Relaxed structures: Zr2SiC

Biaxial strain was applied to Zr2SiC in the (0001) plane. Positive strain is tensile. Indices refer to the conventional cell of the ordered crystal (P63/mmc). The atoms and the rest of the lattice relaxed, so that the only stress is the imposed one.

Zr2SiC (P63/mmc), -0.5% biaxial strain in the (0001) plane, relaxed in r2SCAN (VASP):
{"group": "P6_3/mmc", "cell": {"a": 3.308, "c": 13.608}, "sites": [["C", "2a", 0, 0, 0], ["Si", "2c", "1/3", "2/3", 0.25], ["Zr", "4f", "1/3", "2/3", 0.595]]}

Zr2SiC (P63/mmc), -0.5% biaxial strain in the (0001) plane, relaxed in PBEsol (VASP):
{"group": "P6_3/mmc", "cell": {"a": 3.269, "c": 13.585}, "sites": [["C", "2a", 0, 0, 0], ["Si", "2c", "1/3", "2/3", 0.25], ["Zr", "4f", "1/3", "2/3", 0.5948]]}

Zr2SiC (P63/mmc), +0.5% biaxial strain in the (0001) plane, relaxed in r2SCAN (VASP):
{"group": "P6_3/mmc", "cell": {"a": 3.341, "c": 13.507}, "sites": [["C", "2a", 0, 0, 0], ["Si", "2c", "1/3", "2/3", 0.25], ["Zr", "4f", "1/3", "2/3", 0.5952]]}

Zr2SiC (P63/mmc), +0.5% biaxial strain in the (0001) plane, relaxed in PBEsol (VASP):
{"group": "P6_3/mmc", "cell": {"a": 3.301, "c": 13.485}, "sites": [["C", "2a", 0, 0, 0], ["Si", "2c", "1/3", "2/3", 0.25], ["Zr", "4f", "1/3", "2/3", 0.5949]]}

Zr2SiC (P63/mmc), +1% biaxial strain in the (0001) plane, relaxed in r2SCAN (VASP):
{"group": "P6_3/mmc", "cell": {"a": 3.358, "c": 13.454}, "sites": [["C", "2a", 0, 0, 0], ["Si", "2c", "1/3", "2/3", 0.25], ["Zr", "4f", "1/3", "2/3", 0.5953]]}

Zr2SiC (P63/mmc), +1% biaxial strain in the (0001) plane, relaxed in PBEsol (VASP):
{"group": "P6_3/mmc", "cell": {"a": 3.318, "c": 13.437}, "sites": [["C", "2a", 0, 0, 0], ["Si", "2c", "1/3", "2/3", 0.25], ["Zr", "4f", "1/3", "2/3", 0.5949]]}

Zr2SiC (P63/mmc), +1% biaxial strain in the (0001) plane, other dimensions held, relaxed in r2SCAN (VASP):
{"group": "P6_3/mmc", "cell": {"a": 3.358, "c": 13.558}, "sites": [["C", "2a", 0, 0, 0], ["Si", "2c", "1/3", "2/3", 0.25], ["Zr", "4f", "1/3", "2/3", 0.5949]]}

Zr2SiC (P63/mmc), +1% biaxial strain in the (0001) plane, other dimensions held, relaxed in PBEsol (VASP):
{"group": "P6_3/mmc", "cell": {"a": 3.318, "c": 13.534}, "sites": [["C", "2a", 0, 0, 0], ["Si", "2c", "1/3", "2/3", 0.25], ["Zr", "4f", "1/3", "2/3", 0.5946]]}
